Relaxed structures from a DFT study of an O vacancy near the interface of amorphous ZrO2 on amorphous Al2O3

They can include metastable forms and reference structures, such as a clean host or a free molecule. Learned potentials proposed many of the starting structures, and made any amorphous part.

A periodic cell (Al52O157Zr40, charge +2), relaxed in r2SCAN:
249
Lattice="11 0 0 0 11 0 0 0 23.5601" pbc="T T T"
Al 0.464 1.655 0.007
O 0.747 4.443 0.055
Zr 0.076 6.502 0.079
Zr 4.607 2.328 0.5
O 9.986 2.736 0.476
O 3.734 5.364 0.466
Zr 1.27 9.354 0.494
Zr 4.833 9.685 0.518
O 7.246 7.225 0.57
Zr 8.157 1.805 0.838
O 1.787 7.459 1.088
O 10.278 8.272 1.11
Zr 8.212 8.855 1.139
O 4.455 7.694 1.199
O 8.645 10.97 1.479
O 7.584 4.861 1.565
O 3.071 9.989 1.565
O 1.117 1.686 1.658
O 6.398 9.761 1.689
Zr 5.343 5.771 1.87
O 5.08 3.749 2.017
O 4.24 1.22 2.098
O 10.404 5.795 2.084
Zr 0.11 3.846 2.208
O 0.986 9.616 2.536
O 6.969 1.662 2.568
Zr 2.296 0.583 2.902
Zr 3.015 8.078 2.935
O 1.717 4.261 3.079
Zr 10.764 7.903 3.149
O 8.565 8.945 3.18
O 3.983 6.319 3.318
O 6.702 6.626 3.332
Zr 8.283 5.244 3.413
Zr 7.431 10.831 3.365
O 9.547 3.502 3.55
Zr 5.187 2.489 3.671
O 1.511 6.992 3.708
O 3.343 1.687 4.256
O 6.991 3.923 4.306
O 9.435 6.833 4.346
O 8.966 0.534 4.51
O 1.044 0.761 4.519
O 3.505 9.197 4.481
O 6.255 9.673 4.513
O 4.399 4.102 4.635
Zr 2.612 5.237 4.635
Zr 7.451 7.925 4.874
O 0.09 8.869 4.949
O 6.429 1.519 5.156
Zr 8.37 2.472 5.157
Zr 10.579 10.723 5.563
O 1.849 3.545 5.665
O 7.454 6.024 5.796
Zr 5.701 4.909 6.02
O 8.841 8.98 5.965
Zr 2.343 1.518 6.094
Zr 4.71 9.537 6.118
O 1.379 6.08 6.154
O 4.157 0.487 6.317
O 10.118 2.111 6.319
O 3.987 6.119 6.328
Zr 10.521 7.262 6.288
O 10.005 5.226 6.375
O 6.39 8.37 6.615
O 7.669 3.388 6.83
O 1.331 10.89 6.841
Zr 0.613 4.167 7.147
O 4.796 3.319 7.158
Zr 5.767 1.474 7.389
O 7.799 0.782 7.493
O 0.905 8.142 7.553
Zr 7.797 9.663 7.618
O 9.93 10.531 7.579
Zr 8.363 5.187 7.693
Zr 2.658 6.951 7.763
O 3.627 8.818 7.804
O 1.536 2.403 7.917
O 9.237 7.226 7.91
O 5.795 10.407 7.904
O 6.291 5.342 8.001
Zr 9.518 1.649 8.257
O 9.937 3.764 8.495
O 1.434 5.42 8.543
Zr 0.704 9.934 8.56
O 3.907 1.029 8.85
Zr 5.005 4.192 9.062
O 6.137 2.414 9.212
O 4.027 6.062 9.38
O 0.001 0.799 9.536
O 8.354 9.338 9.512
Zr 4.279 10.075 9.496
O 8.47 5.539 9.718
Zr 2.212 1.814 9.796
O 3.145 3.69 9.806
O 2.181 10.447 9.878
Zr 9.437 7.423 10.014
O 8.878 2.14 10.141
O 2.225 7.443 10.143
O 5.764 8.515 10.082
O 10.991 8.77 10.121
Zr 2.036 5.369 10.503
O 0.776 3.709 10.661
Zr 9.569 4.02 10.666
O 5.776 10.965 10.667
Zr 4.503 7.256 11.023
Zr 5.644 1.901 11.141
O 5.578 4.056 11.081
O 10.653 6.074 11.111
Zr 7.226 9.64 11.213
O 3.71 1.656 11.431
O 3.672 9.077 11.424
Zr 10.167 0.828 11.493
O 8.415 7.894 11.647
Zr 1.557 8.954 11.594
O 1.285 1.434 11.767
O 8.187 0.332 11.968
O 8.239 4.44 12.205
O 3.223 5.976 12.155
O 6.166 6.567 12.199
O 10.158 2.7 12.296
Al 6.516 4.831 12.301
O 10.96 10.114 12.33
Al 0.873 3.159 12.381
Al 2.756 1.225 12.892
Al 10.771 6.284 12.901
O 6.494 2.135 12.959
O 1.138 7.461 13.014
O 0.688 4.785 13.197
Al 7.524 7.361 13.15
O 6.892 9.111 13.181
O 2.133 10.473 13.401
O 2.23 2.896 13.542
Al 8.12 1.347 13.556
O 4.296 0.626 13.746
O 9.102 6.33 13.698
Al 2.77 6.605 13.789
O 9.817 0.735 13.88
O 6.608 4.618 14.067
O 3.577 8.197 14.139
Al 0.336 10.683 14.08
Al 8.399 4.546 14.156
Al 5.628 1.532 14.399
Al 3.615 10.024 14.404
O 8.644 2.818 14.504
O 4.39 5.852 14.64
O 7.024 0.472 14.75
Al 1.539 4.093 14.823
O 6.78 7.315 14.914
Al 6.86 9.7 14.855
O 0.864 1.197 15.089
Al 10.227 2.114 15.113
O 1.967 5.833 15.217
Al 4.92 7.519 15.175
Al 5.39 4.595 15.319
O 10.831 9.631 15.397
O 10.846 3.821 15.469
O 5.194 9.495 15.469
O 5.22 2.774 15.604
O 8.241 9.174 15.823
O 3.153 10.874 15.912
O 8.443 5.202 15.968
O 2.42 3.215 16.147
Al 8.22 7.3 16.082
Al 2.221 1.365 16.192
O 9.998 7.055 16.369
O 9.653 1.2 16.528
Al 10.267 5.178 16.582
Al 9.335 10.399 16.561
Al 0.067 8.429 16.659
O 4.309 7.312 16.837
Al 2.321 6.241 16.955
O 5.877 4.886 17.052
Al 4.386 10.299 17.142
O 1.634 7.888 17.285
Al 5.535 2.37 17.365
Al 7.662 4.642 17.494
O 0.775 5.441 17.482
O 5.354 0.695 17.633
O 7.269 2.832 17.556
O 7.364 7.181 17.664
Al 8.53 1.633 17.78
O 10.367 9.652 17.815
O 2.548 1.555 17.896
Al 2.568 3.398 17.93
O 8.047 10.952 17.864
Al 5.617 7.611 17.968
O 9.62 4.358 18.096
O 3.224 5.18 18.094
O 5.525 9.318 18.175
O 2.974 10.041 18.303
O 4.435 3.168 18.59
Al 4.951 4.982 18.628
Al 2.145 8.626 18.802
Al 6.816 10.278 18.898
O 1.209 3.486 19.125
Al 0.2 4.973 19.14
O 7.631 5.109 19.235
Al 2.752 0.467 19.349
O 9.131 2.057 19.358
O 5.389 6.582 19.354
Al 10.738 10.333 19.4
Al 7.948 6.987 19.454
O 9.661 7.007 19.633
O 0.922 0.578 19.674
Al 8.832 3.854 19.766
O 7.492 8.861 19.78
O 0.752 8.97 19.846
O 1.104 6.246 20.046
O 3.113 7.853 20.021
Al 1.091 2.214 20.333
O 6.735 0.406 20.373
O 5.398 4.431 20.443
O 2.833 1.908 20.451
Al 4.01 3.2 20.509
Al 10.995 7.542 20.541
O 3.922 10.554 20.614
O 9.528 10.75 20.596
O 10.271 4.357 20.672
Al 8.328 1.259 20.771
Al 2.681 6.256 20.849
O 7.955 3.071 21.164
O 2.971 4.489 21.214
Al 5.737 6.054 21.171
O 7.29 6.918 21.242
Al 3.98 8.82 21.249
Al 5.229 0.466 21.393
O 5.123 2.267 21.524
Al 7.235 8.657 21.5
Al 6.418 3.467 21.846
O 4.304 6.903 21.849
O 0.345 2.382 21.943
O 5.622 9.215 22.044
O 10.99 8.005 22.274
Al 9.598 10.533 22.326
Al 10.35 3.876 22.408
O 8.575 0.958 22.542
O 1.929 6.283 22.515
O 6.342 5.056 22.65
O 8.429 9.267 22.659
O 3.029 8.897 22.821
Al 2.512 4.492 23.004
O 9.411 5.358 22.982
O 4.949 0.437 23.159
O 0.136 10.904 23.196
O 2.853 2.792 23.373
O 6.613 2.639 23.486
Al 7.754 5.661 23.52
Al 3.306 7.04 23.459

A periodic cell (Al52O157Zr40, charge +1, net moment 1 μB), relaxed in r2SCAN:
249
Lattice="11 0 0 0 11 0 0 0 23.5601" pbc="T T T"
Al 0.282 1.655 0.005
Al 3.311 7.191 0.048
O 0.703 4.541 0.069
Zr 0.017 6.622 0.096
Zr 4.612 2.26 0.404
O 9.844 2.801 0.439
O 3.71 5.481 0.552
O 7.11 7.221 0.564
Zr 1.163 9.483 0.659
Zr 8.085 1.744 0.835
Zr 4.59 9.963 0.99
O 10.15 8.321 1.079
Zr 8.06 8.885 1.104
O 1.666 7.528 1.299
O 4.416 7.774 1.4
O 8.601 10.93 1.435
O 0.929 1.91 1.635
O 7.438 4.913 1.609
O 6.352 9.791 1.806
O 4.133 0.969 1.892
Zr 5.326 5.765 1.871
O 4.977 3.645 2.012
O 10.228 5.862 2.126
Zr 0.042 3.916 2.176
O 2.983 9.78 2.233
O 6.836 1.529 2.515
O 0.588 9.877 2.563
Zr 2.044 0.623 2.801
O 1.63 4.3 3.118
Zr 10.611 8.016 3.126
O 8.513 8.911 3.147
Zr 2.953 7.893 3.179
Zr 8.256 5.308 3.424
O 3.931 6.129 3.372
O 6.642 6.677 3.377
O 9.505 3.579 3.536
Zr 7.43 10.778 3.528
Zr 5.179 2.375 3.603
O 1.27 7.035 3.924
O 3.35 1.542 4.139
O 9.108 0.755 4.179
O 6.946 3.883 4.233
O 9.373 6.916 4.428
O 0.998 0.81 4.521
O 6.045 9.541 4.452
O 4.409 3.908 4.708
Zr 2.676 5.028 4.685
Zr 7.442 7.929 4.882
O 3.409 8.631 4.96
O 10.877 8.919 5.042
O 6.55 1.382 5.085
Zr 8.389 2.497 5.056
Zr 10.432 10.829 5.524
O 8.432 9.714 5.62
O 1.848 3.408 5.68
O 7.496 5.955 5.717
Zr 2.373 1.412 6.028
Zr 5.793 4.766 6.011
Zr 10.859 7.131 6.141
O 1.568 5.92 6.222
Zr 4.762 9.454 6.154
O 4.197 0.428 6.3
O 10.045 1.963 6.301
O 10.159 5.14 6.31
O 4.112 5.96 6.408
O 7.679 3.432 6.74
O 6.499 8.306 6.663
O 1.326 10.847 6.787
O 4.845 3.252 7.206
Zr 0.716 4.106 7.237
Zr 5.767 1.42 7.477
O 1.086 8.076 7.506
Zr 8.462 5.217 7.564
Zr 7.816 9.696 7.58
O 9.934 10.452 7.568
O 7.792 0.807 7.659
O 9.35 7.319 7.654
Zr 2.832 6.892 7.777
O 1.558 2.309 7.931
O 3.744 8.741 7.937
O 5.833 10.356 7.939
O 6.389 5.297 7.988
Zr 9.559 1.605 8.284
O 9.984 3.724 8.448
Zr 0.748 9.88 8.477
O 1.497 5.423 8.59
O 3.985 1.008 8.875
Zr 5.077 4.199 9.065
O 6.181 2.414 9.252
O 4.094 6.049 9.426
O 0.002 0.726 9.543
O 8.404 9.295 9.497
Zr 4.317 10.049 9.542
O 8.588 5.587 9.584
Zr 2.248 1.779 9.808
O 3.195 3.652 9.802
O 2.203 10.433 9.834
Zr 9.472 7.45 9.925
O 8.932 2.161 10.15
O 5.796 8.503 10.146
O 0.061 8.719 10.065
O 2.295 7.409 10.241
Zr 2.088 5.338 10.544
O 0.808 3.686 10.643
Zr 9.601 4.049 10.64
O 5.829 10.957 10.687
O 5.583 4.046 11.097
O 10.671 6.064 11.088
Zr 4.503 7.269 11.076
Zr 5.644 1.887 11.159
Zr 7.289 9.623 11.195
Zr 10.18 0.847 11.494
O 3.716 1.598 11.456
O 3.687 9.109 11.451
O 8.47 7.857 11.606
Zr 1.569 8.956 11.583
O 1.296 1.429 11.772
O 8.203 0.35 11.953
O 8.243 4.453 12.15
O 3.268 5.936 12.2
O 6.191 6.572 12.203
O 10.18 2.732 12.298
Al 6.524 4.837 12.295
O 10.953 10.103 12.309
Al 0.892 3.161 12.377
Al 2.752 1.217 12.923
Al 10.79 6.285 12.869
O 6.477 2.12 12.978
O 1.152 7.463 13.009
Al 7.569 7.354 13.129
O 0.735 4.799 13.172
O 6.972 9.107 13.168
O 2.124 10.464 13.4
Al 8.111 1.34 13.547
O 2.24 2.898 13.545
O 9.126 6.311 13.675
O 4.266 0.634 13.819
Al 2.774 6.597 13.809
O 9.82 0.74 13.863
O 6.624 4.634 14.053
Al 8.411 4.554 14.142
O 3.571 8.194 14.139
Al 0.332 10.675 14.069
Al 5.624 1.525 14.44
Al 3.591 10.013 14.432
O 8.642 2.822 14.477
O 7.033 0.461 14.742
O 4.394 5.875 14.663
Al 1.545 4.087 14.833
Al 6.863 9.688 14.847
O 6.786 7.331 14.903
O 0.863 1.198 15.074
Al 10.229 2.124 15.09
O 1.96 5.832 15.236
Al 4.921 7.541 15.191
Al 5.403 4.619 15.31
O 10.833 3.843 15.441
O 10.822 9.636 15.396
O 5.192 9.493 15.453
O 5.212 2.825 15.573
O 8.235 9.179 15.835
O 3.066 10.795 15.948
O 8.419 5.215 15.951
Al 8.198 7.313 16.093
Al 2.193 1.335 16.224
O 2.386 3.192 16.169
O 9.976 7.074 16.363
O 9.651 1.222 16.508
Al 9.332 10.42 16.542
Al 10.233 5.184 16.575
Al 0.053 8.443 16.677
O 4.307 7.368 16.854
Al 2.264 6.246 16.98
O 5.851 4.887 17.058
Al 4.354 10.3 17.169
Al 5.493 2.415 17.342
O 1.621 7.908 17.334
O 5.282 0.743 17.439
O 7.242 2.832 17.536
Al 7.641 4.631 17.479
O 0.714 5.479 17.496
O 7.326 7.171 17.665
Al 8.52 1.656 17.757
O 10.353 9.685 17.812
O 8.04 10.973 17.821
O 2.48 1.549 17.933
Al 2.522 3.392 17.963
Al 5.591 7.635 18.007
O 9.555 4.334 18.058
O 3.187 5.177 18.07
O 5.547 9.358 18.215
O 2.976 10.067 18.378
O 4.402 3.172 18.601
Al 4.902 4.98 18.635
Al 2.128 8.657 18.862
Al 6.917 10.221 18.906
O 1.125 3.537 19.123
Al 0.122 5.054 19.164
O 7.582 5.095 19.218
O 9.13 2.058 19.34
Al 2.702 0.507 19.429
O 5.291 6.589 19.372
Al 7.978 6.932 19.421
Al 10.699 10.362 19.411
O 9.719 6.819 19.483
O 0.87 0.605 19.728
Al 8.792 3.845 19.749
O 7.669 8.822 19.716
O 0.675 8.967 19.84
O 1.119 6.254 20.094
O 3.053 7.952 20.16
O 6.729 0.422 20.279
Al 1 2.273 20.343
O 2.741 2.012 20.462
O 5.348 4.438 20.471
Al 10.935 7.51 20.484
Al 3.958 3.232 20.601
O 9.471 10.764 20.587
Al 8.286 1.275 20.741
O 10.201 4.378 20.684
O 3.772 10.656 20.727
Al 2.658 6.356 20.965
O 7.883 3.059 21.108
Al 5.678 6.091 21.196
O 7.261 6.915 21.177
O 2.967 4.596 21.305
Al 5.288 0.311 21.414
Al 7.223 8.655 21.413
Al 3.947 8.924 21.378
O 5.083 2.22 21.568
O 5.655 9.364 21.716
Al 6.375 3.473 21.835
O 0.291 2.441 21.973
O 4.311 7.019 21.96
O 10.76 7.92 22.177
Al 9.498 10.522 22.319
Al 10.296 3.943 22.439
O 8.475 0.953 22.515
O 6.303 5.071 22.64
O 1.931 6.456 22.629
O 8.339 9.256 22.634
O 9.347 5.397 23.023
Al 2.498 4.599 23.087
O 3.094 9.058 23.068
O 5.095 0.35 23.193
O 0.004 10.926 23.178
O 2.903 2.913 23.392
O 6.604 2.7 23.49
Al 7.692 5.67 23.549

A periodic cell (Al52O157Zr40), relaxed in r2SCAN:
249
Lattice="11 0 0 0 11 0 0 0 23.5601" pbc="T T T"
Al 0.32 1.652 0.012
O 0.7 4.553 0.07
Zr 10.991 6.638 0.104
Al 3.269 7.212 0.091
Zr 4.617 2.264 0.379
O 9.856 2.792 0.426
Zr 1.192 9.503 0.521
O 3.701 5.515 0.568
O 7.027 7.209 0.556
Zr 8.1 1.737 0.842
O 10.067 8.298 1.088
Zr 7.975 8.894 1.124
Zr 4.446 9.998 1.109
O 1.659 7.585 1.275
O 4.346 7.839 1.447
O 8.626 10.913 1.371
O 0.942 1.911 1.643
O 7.457 4.925 1.595
O 6.321 9.856 1.841
O 4.19 1.078 1.943
Zr 5.33 5.793 1.876
O 5.004 3.687 1.987
O 10.237 5.84 2.119
Zr 0.088 3.887 2.172
O 6.896 1.549 2.543
O 0.807 9.814 2.505
Zr 2.137 0.565 2.778
O 3.439 9.874 2.93
O 1.668 4.323 3.11
Zr 10.632 8.057 3.081
O 8.491 8.942 3.154
Zr 2.984 7.953 3.332
Zr 8.307 5.317 3.384
O 3.955 6.159 3.39
O 6.676 6.683 3.37
O 9.538 3.572 3.523
Zr 5.181 2.375 3.556
Zr 7.39 10.763 3.559
O 1.238 7.079 3.933
O 9.108 0.74 4.155
O 3.368 1.592 4.167
O 6.99 3.886 4.205
O 9.394 6.938 4.399
O 1.02 0.773 4.509
O 6.021 9.492 4.493
O 4.463 3.915 4.679
Zr 2.734 5.005 4.675
Zr 7.462 7.916 4.893
Zr 8.397 2.489 5.011
O 10.872 8.959 5.004
O 6.544 1.372 5.091
O 3.42 8.26 5.299
Zr 10.442 10.853 5.512
O 8.418 9.73 5.619
O 1.873 3.406 5.678
O 7.529 5.956 5.712
Zr 2.385 1.404 5.999
Zr 5.868 4.705 5.989
Zr 10.904 7.142 6.074
O 1.6 5.919 6.171
Zr 4.784 9.414 6.194
O 4.189 0.38 6.308
O 10.045 1.962 6.279
O 10.196 5.157 6.291
O 4.152 5.826 6.463
O 7.706 3.442 6.704
O 6.531 8.283 6.697
O 1.341 10.848 6.795
O 4.869 3.219 7.181
Zr 0.749 4.126 7.223
Zr 5.773 1.399 7.463
Zr 8.501 5.238 7.548
O 1.102 8.082 7.464
O 9.371 7.327 7.637
Zr 7.836 9.694 7.581
O 9.947 10.456 7.564
O 7.802 0.809 7.669
Zr 2.889 6.91 7.66
O 1.55 2.316 7.928
O 6.434 5.279 7.98
O 3.774 8.735 8.017
O 5.847 10.34 7.95
Zr 9.576 1.612 8.265
O 10.005 3.74 8.431
O 1.543 5.465 8.548
Zr 0.763 9.87 8.46
O 3.996 1.013 8.883
Zr 5.081 4.217 9.021
O 6.184 2.426 9.231
O 4.097 6.069 9.421
O 0.009 0.729 9.535
O 8.421 9.301 9.503
O 8.606 5.596 9.574
Zr 4.323 10.062 9.568
Zr 2.247 1.778 9.792
O 3.208 3.649 9.773
O 2.204 10.438 9.838
Zr 9.484 7.457 9.915
O 8.945 2.173 10.13
O 0.075 8.715 10.058
O 5.806 8.512 10.175
O 2.297 7.418 10.316
Zr 2.116 5.349 10.502
O 0.823 3.706 10.637
Zr 9.61 4.059 10.625
O 5.849 10.974 10.694
Zr 5.631 1.91 11.127
O 5.589 4.066 11.065
O 10.673 6.069 11.088
Zr 4.492 7.279 11.079
Zr 7.301 9.626 11.194
Zr 10.187 0.853 11.478
O 3.711 1.602 11.456
O 3.696 9.134 11.468
O 8.476 7.856 11.602
Zr 1.575 8.962 11.586
O 1.294 1.437 11.766
O 8.217 0.357 11.945
O 8.243 4.46 12.136
O 3.272 5.912 12.202
O 6.188 6.579 12.204
O 10.183 2.739 12.283
Al 6.523 4.846 12.275
O 10.944 10.105 12.307
Al 0.894 3.175 12.368
Al 2.745 1.22 12.919
Al 10.793 6.287 12.867
O 6.469 2.119 12.955
O 1.15 7.465 13.028
Al 7.57 7.356 13.122
O 0.717 4.795 13.191
O 6.986 9.11 13.17
O 2.114 10.467 13.399
Al 8.109 1.344 13.529
O 2.232 2.897 13.546
O 9.124 6.311 13.673
O 4.251 0.637 13.827
Al 2.766 6.589 13.801
O 9.816 0.746 13.862
O 6.621 4.635 14.035
Al 8.408 4.556 14.124
O 3.566 8.19 14.133
Al 0.32 10.674 14.065
Al 5.62 1.529 14.421
Al 3.582 10.01 14.426
O 8.639 2.826 14.463
O 7.029 0.466 14.728
O 4.392 5.876 14.663
Al 1.538 4.078 14.836
Al 6.86 9.695 14.843
O 6.782 7.326 14.899
O 0.854 1.192 15.079
Al 10.22 2.121 15.088
O 1.961 5.822 15.239
Al 4.917 7.541 15.185
Al 5.406 4.622 15.297
O 5.189 9.492 15.443
O 10.811 9.636 15.399
O 10.829 3.831 15.452
O 5.213 2.831 15.553
O 8.226 9.179 15.837
O 8.413 5.211 15.945
O 3.045 10.771 15.948
Al 8.19 7.31 16.088
Al 2.186 1.32 16.226
O 2.384 3.178 16.169
O 9.968 7.073 16.362
O 9.633 1.217 16.502
Al 9.324 10.415 16.546
Al 10.223 5.176 16.573
Al 0.045 8.442 16.68
O 4.304 7.376 16.849
O 5.847 4.883 17.049
Al 2.252 6.237 16.98
Al 4.346 10.29 17.163
Al 5.483 2.412 17.322
O 1.612 7.903 17.335
O 5.264 0.742 17.392
O 7.232 2.822 17.527
Al 7.635 4.618 17.47
O 0.702 5.474 17.493
O 7.318 7.168 17.66
Al 8.508 1.647 17.756
O 10.348 9.686 17.819
O 8.028 10.964 17.825
O 2.468 1.533 17.935
Al 2.524 3.377 17.963
O 9.546 4.315 18.05
Al 5.585 7.633 18.006
O 3.181 5.169 18.063
O 5.546 9.359 18.213
O 2.974 10.059 18.382
O 4.397 3.163 18.583
Al 4.896 4.97 18.63
Al 2.119 8.652 18.865
Al 6.917 10.206 18.921
O 1.12 3.529 19.116
Al 0.116 5.045 19.162
O 7.575 5.083 19.206
O 9.127 2.043 19.335
Al 2.696 0.496 19.438
O 5.284 6.582 19.366
Al 7.972 6.916 19.413
Al 10.686 10.354 19.429
O 9.715 6.79 19.452
O 0.863 0.596 19.741
Al 8.788 3.834 19.742
O 7.68 8.804 19.712
O 0.663 8.954 19.841
O 1.118 6.246 20.085
O 3.046 7.949 20.159
O 6.71 0.418 20.275
Al 0.995 2.271 20.345
O 2.738 2.013 20.453
O 5.338 4.427 20.459
Al 10.918 7.488 20.467
Al 3.95 3.231 20.619
O 9.454 10.75 20.604
Al 8.269 1.266 20.735
O 10.196 4.362 20.682
O 3.747 10.649 20.742
Al 2.651 6.362 20.973
O 7.866 3.051 21.084
Al 5.662 6.081 21.196
O 7.253 6.897 21.169
O 2.964 4.604 21.306
Al 5.273 0.282 21.445
Al 7.218 8.637 21.409
Al 3.95 8.908 21.385
O 5.076 2.21 21.577
O 5.655 9.364 21.66
Al 6.376 3.458 21.836
O 0.308 2.445 21.978
O 4.304 7.02 21.961
O 10.7 7.878 22.146
Al 9.449 10.524 22.349
Al 10.3 3.942 22.449
O 8.441 0.96 22.501
O 6.291 5.057 22.628
O 1.918 6.466 22.627
O 8.301 9.243 22.646
O 9.331 5.394 23.014
Al 2.496 4.626 23.094
O 3.081 9.04 23.066
O 5.041 0.321 23.226
O 10.985 10.929 23.155
O 2.91 2.946 23.386
O 6.613 2.69 23.487
Al 7.674 5.678 23.535

A periodic cell (Al52O157Zr40), relaxed in r2SCAN:
249
Lattice="11 0 0 0 11 0 0 0 23.5601" pbc="T T T"
O 0.708 4.519 0.11
Zr 0.015 6.591 0.111
Al 3.284 7.133 0.077
Zr 4.626 2.231 0.39
O 9.624 3.076 0.517
O 3.715 5.396 0.534
O 7.126 7.253 0.49
Zr 1.176 9.492 0.458
Zr 8.141 1.766 0.809
Zr 4.533 9.948 1.035
O 10.132 8.305 1.055
Zr 8.07 8.915 1.063
O 1.698 7.542 1.271
O 4.41 7.742 1.391
O 8.645 10.928 1.408
O 0.888 1.933 1.636
O 7.427 4.964 1.578
O 6.352 9.813 1.775
O 4.257 1.035 1.931
Zr 5.349 5.757 1.861
O 4.995 3.634 1.974
Zr 0.012 3.817 2.134
O 10.206 5.857 2.105
O 0.772 9.834 2.429
O 6.923 1.559 2.545
O 3.32 9.827 2.646
Zr 2.088 0.582 2.742
O 1.625 4.308 3.065
Zr 10.642 8.032 3.063
O 8.521 8.922 3.119
Zr 2.981 7.899 3.233
Zr 8.297 5.325 3.377
O 3.947 6.115 3.357
O 6.655 6.685 3.36
Zr 7.441 10.767 3.485
Zr 5.192 2.357 3.57
O 9.508 3.588 3.553
O 1.256 7.043 3.91
O 3.349 1.55 4.12
O 9.108 0.742 4.171
O 6.958 3.896 4.197
O 9.399 6.936 4.394
O 6.053 9.535 4.448
O 1.003 0.756 4.472
Zr 2.673 4.978 4.606
O 4.423 3.893 4.675
Zr 7.465 7.926 4.861
Zr 8.382 2.496 5.016
O 10.905 8.947 4.972
O 6.529 1.399 5.107
O 3.441 8.382 5.136
Zr 10.436 10.831 5.506
O 1.838 3.383 5.643
O 8.457 9.696 5.612
O 7.526 5.959 5.691
Zr 2.373 1.395 5.969
Zr 5.834 4.736 5.97
Zr 10.909 7.133 6.066
Zr 4.787 9.428 6.145
O 1.605 5.904 6.162
O 4.188 0.397 6.29
O 10.058 1.962 6.276
O 10.196 5.156 6.285
O 4.164 5.895 6.434
O 7.713 3.445 6.704
O 6.525 8.295 6.656
O 1.334 10.845 6.77
O 4.874 3.238 7.175
Zr 0.746 4.11 7.207
Zr 5.782 1.406 7.433
Zr 8.497 5.237 7.532
O 1.113 8.075 7.451
O 7.811 0.802 7.638
O 9.38 7.324 7.631
Zr 7.839 9.687 7.564
O 9.952 10.447 7.561
Zr 2.887 6.89 7.679
O 1.581 2.312 7.912
O 5.852 10.347 7.927
O 6.431 5.291 7.963
O 3.775 8.732 7.963
Zr 9.579 1.607 8.252
O 10.015 3.732 8.425
Zr 0.772 9.864 8.447
O 1.546 5.442 8.543
O 4.011 1.006 8.876
Zr 5.106 4.21 9.018
O 6.199 2.417 9.215
O 4.107 6.057 9.414
O 0.024 0.728 9.52
O 8.421 9.291 9.487
Zr 4.336 10.048 9.533
O 8.61 5.588 9.562
Zr 2.268 1.772 9.778
O 3.226 3.643 9.771
O 2.219 10.427 9.818
Zr 9.491 7.449 9.903
O 0.084 8.711 10.043
O 8.952 2.166 10.122
O 5.813 8.499 10.151
O 2.31 7.409 10.284
Zr 2.132 5.335 10.494
O 0.834 3.704 10.632
Zr 9.62 4.053 10.614
O 5.854 10.958 10.68
Zr 5.649 1.896 11.114
O 5.612 4.055 11.06
O 10.678 6.065 11.081
Zr 4.506 7.272 11.071
Zr 7.308 9.618 11.183
Zr 10.202 0.846 11.462
O 3.73 1.6 11.45
O 3.706 9.121 11.451
O 8.484 7.85 11.593
Zr 1.587 8.952 11.57
O 1.31 1.432 11.754
O 8.23 0.345 11.933
O 8.263 4.459 12.134
O 3.28 5.912 12.195
O 6.2 6.57 12.198
O 10.194 2.728 12.269
Al 6.542 4.838 12.272
O 10.962 10.1 12.293
Al 0.904 3.168 12.361
Al 2.76 1.217 12.91
O 6.485 2.113 12.944
Al 10.803 6.281 12.859
O 1.163 7.457 13.015
Al 7.581 7.351 13.116
O 0.718 4.786 13.191
O 6.992 9.103 13.161
O 2.131 10.463 13.39
Al 8.126 1.34 13.517
O 2.242 2.893 13.538
O 9.136 6.313 13.675
O 4.263 0.638 13.827
Al 2.78 6.585 13.799
O 9.832 0.739 13.852
O 6.64 4.632 14.034
Al 8.427 4.554 14.125
O 3.578 8.186 14.131
Al 0.337 10.669 14.052
Al 5.636 1.528 14.414
Al 3.596 10.007 14.422
O 8.658 2.822 14.454
O 7.046 0.464 14.718
O 4.405 5.872 14.659
Al 1.547 4.072 14.831
Al 6.874 9.693 14.833
O 6.798 7.318 14.897
O 0.869 1.187 15.071
Al 10.236 2.115 15.082
O 1.971 5.815 15.237
Al 4.933 7.539 15.181
Al 5.424 4.623 15.296
O 5.204 9.49 15.434
O 10.83 9.627 15.383
O 5.23 2.832 15.547
O 10.844 3.825 15.463
O 8.242 9.171 15.822
O 3.056 10.761 15.946
O 8.434 5.203 15.952
Al 8.213 7.303 16.081
Al 2.2 1.313 16.22
O 2.398 3.173 16.163
O 9.989 7.068 16.369
O 9.646 1.212 16.493
Al 9.336 10.411 16.53
Al 10.243 5.171 16.587
Al 0.068 8.441 16.669
O 4.338 7.371 16.848
Al 2.259 6.227 16.98
O 5.861 4.88 17.054
Al 4.359 10.29 17.161
Al 5.498 2.415 17.315
O 1.636 7.899 17.324
O 5.276 0.745 17.381
O 7.247 2.828 17.521
Al 7.651 4.629 17.485
O 0.717 5.473 17.515
Al 8.515 1.642 17.744
O 7.357 7.157 17.664
O 10.359 9.682 17.8
O 8.034 10.961 17.806
O 2.478 1.526 17.929
Al 2.526 3.37 17.956
Al 5.621 7.631 18
O 9.568 4.333 18.077
O 3.195 5.165 18.063
O 5.566 9.357 18.203
O 2.991 10.055 18.385
O 4.403 3.154 18.586
Al 4.907 4.976 18.628
Al 2.145 8.639 18.86
Al 6.936 10.201 18.911
O 1.144 3.524 19.122
Al 0.127 5.031 19.192
O 7.597 5.087 19.226
O 9.13 2.04 19.32
Al 2.681 0.491 19.438
O 5.312 6.585 19.36
Al 8.004 6.918 19.433
Al 10.697 10.354 19.407
O 9.744 6.775 19.56
O 0.855 0.61 19.734
O 7.695 8.806 19.706
Al 8.799 3.818 19.761
O 0.68 8.953 19.813
O 1.134 6.216 20.122
O 3.052 7.917 20.162
O 6.71 0.405 20.271
Al 0.974 2.288 20.377
O 2.73 1.991 20.464
O 5.329 4.432 20.451
Al 10.981 7.503 20.525
Al 3.958 3.207 20.57
O 9.454 10.762 20.559
Al 8.27 1.262 20.717
O 10.237 4.234 20.722
O 3.75 10.627 20.747
O 7.821 3.027 21.046
Al 2.679 6.31 20.989
Al 5.698 6.078 21.183
O 7.273 6.917 21.171
O 2.966 4.528 21.336
Al 5.278 0.272 21.427
Al 7.256 8.658 21.415
Al 3.961 8.879 21.381
O 5.051 2.212 21.58
O 5.668 9.343 21.683
Al 6.364 3.454 21.837
O 4.312 6.968 21.949
O 0.407 2.394 22.081
O 10.908 7.973 22.211
Al 9.552 10.595 22.308
O 8.505 0.999 22.484
Al 10.318 3.848 22.539
O 6.34 5.06 22.609
O 1.936 6.384 22.636
O 8.39 9.297 22.598
O 9.388 5.471 22.941
O 0.12 10.911 23.037
Al 2.465 4.54 23.099
O 3.109 8.986 23.061
O 5.1 0.331 23.206
O 2.741 2.752 23.405
Al 1.244 1.51 23.465
O 6.582 2.674 23.483
Al 7.729 5.695 23.509
